Relaxed structures: Fm-3m Ag(111) on Imma BaAg2(011)

8 cells of Ag(111) on 2 of BaAg2(011), with [1-21] along [100]; the film is strained by +0.1% and −1.0% in the plane and +0.5% along its normal. The learned potential PET-MAD placed the film on the substrate, for up to three pairs of terminations. DFT then relaxed up to 6 Å on each side of the interface, with the rest of the substrate held and the rest of the film rigid, and the same atoms of each slab alone.

The interface (Ag56Ba8), relaxed in r2SCAN+rVV10:
64
Lattice="4.9495 0 0 0 11.5626 0 0 0 34.56" pbc="T T F"
Ba 0.002 2.184 6.612
Ba 2.477 7.965 6.612
Ag 0.004 5.672 7.047
Ag 2.479 11.453 7.047
Ag 2.479 4.563 7.664
Ag 0.004 10.345 7.664
Ag 2.478 2.035 8.971
Ag 0.004 7.817 8.971
Ag 0.003 0.983 9.951
Ag 2.478 6.764 9.951
Ba 4.947 4.423 10.07
Ba 2.472 10.204 10.07
Ag 2.466 5.165 12.282
Ag 0.006 10.953 12.284
Ba 2.476 1.792 12.721
Ba 4.942 7.57 12.723
Ag 4.945 4.156 13.467
Ag 2.474 9.953 13.458
Ba 2.465 5.042 15.604
Ba 4.947 10.822 15.607
Ag 4.814 2.72 15.914
Ag 2.601 8.487 15.875
Ag 2.329 1.537 16.184
Ag 0.135 7.316 16.179
Ag 1.292 2.942 18.44
Ag 1.189 8.724 18.422
Ag 1.313 0.038 18.508
Ag 3.825 1.448 18.476
Ag 3.76 4.326 18.49
Ag 1.162 5.816 18.505
Ag 3.6 7.237 18.468
Ag 3.67 10.107 18.498
Ag 2.906 5.791 20.843
Ag 0.437 10.136 20.838
Ag 2.933 0.022 20.873
Ag 0.455 1.469 20.866
Ag 2.918 2.9 20.85
Ag 0.447 4.347 20.869
Ag 0.413 7.256 20.857
Ag 2.888 8.68 20.868
Ag 4.577 0.015 23.218
Ag 2.102 1.46 23.218
Ag 4.577 2.905 23.218
Ag 2.102 4.35 23.218
Ag 4.577 5.796 23.218
Ag 2.102 7.241 23.218
Ag 4.577 8.686 23.218
Ag 2.102 10.132 23.218
Ag 1.283 0.011 25.578
Ag 3.757 1.456 25.578
Ag 1.283 2.901 25.578
Ag 3.757 4.347 25.578
Ag 1.283 5.792 25.578
Ag 3.757 7.238 25.578
Ag 1.283 8.683 25.578
Ag 3.757 10.128 25.578
Ag 2.936 0.014 27.948
Ag 0.461 1.459 27.948
Ag 2.936 2.904 27.948
Ag 0.461 4.35 27.948
Ag 2.936 5.795 27.948
Ag 0.461 7.24 27.948
Ag 2.936 8.686 27.948
Ag 0.461 10.131 27.948

The strained slab of Fm-3m Ag(111) alone (Ag40), relaxed in r2SCAN+rVV10:
40
Lattice="4.9495 0 0 0 11.5626 0 0 0 23.04" pbc="T T F"
Ag 1.245 0.019 6.791
Ag 3.72 1.462 6.791
Ag 1.247 2.908 6.791
Ag 3.719 4.35 6.79
Ag 1.244 5.8 6.792
Ag 3.718 7.243 6.791
Ag 1.243 8.688 6.791
Ag 3.72 10.132 6.792
Ag 2.911 0.016 9.165
Ag 0.435 1.462 9.164
Ag 2.91 2.906 9.163
Ag 0.436 4.352 9.165
Ag 2.912 5.797 9.162
Ag 0.436 7.244 9.163
Ag 2.909 8.687 9.165
Ag 0.437 10.133 9.163
Ag 4.577 0.015 11.52
Ag 2.102 1.46 11.52
Ag 4.577 2.905 11.52
Ag 2.102 4.35 11.52
Ag 4.577 5.796 11.52
Ag 2.102 7.241 11.52
Ag 4.577 8.686 11.52
Ag 2.102 10.132 11.52
Ag 1.283 0.011 13.88
Ag 3.757 1.456 13.88
Ag 1.283 2.901 13.88
Ag 3.757 4.347 13.88
Ag 1.283 5.792 13.88
Ag 3.757 7.238 13.88
Ag 1.283 8.683 13.88
Ag 3.757 10.128 13.88
Ag 2.936 0.014 16.25
Ag 0.461 1.459 16.25
Ag 2.936 2.904 16.25
Ag 0.461 4.35 16.25
Ag 2.936 5.795 16.25
Ag 0.461 7.24 16.25
Ag 2.936 8.686 16.25
Ag 0.461 10.131 16.25
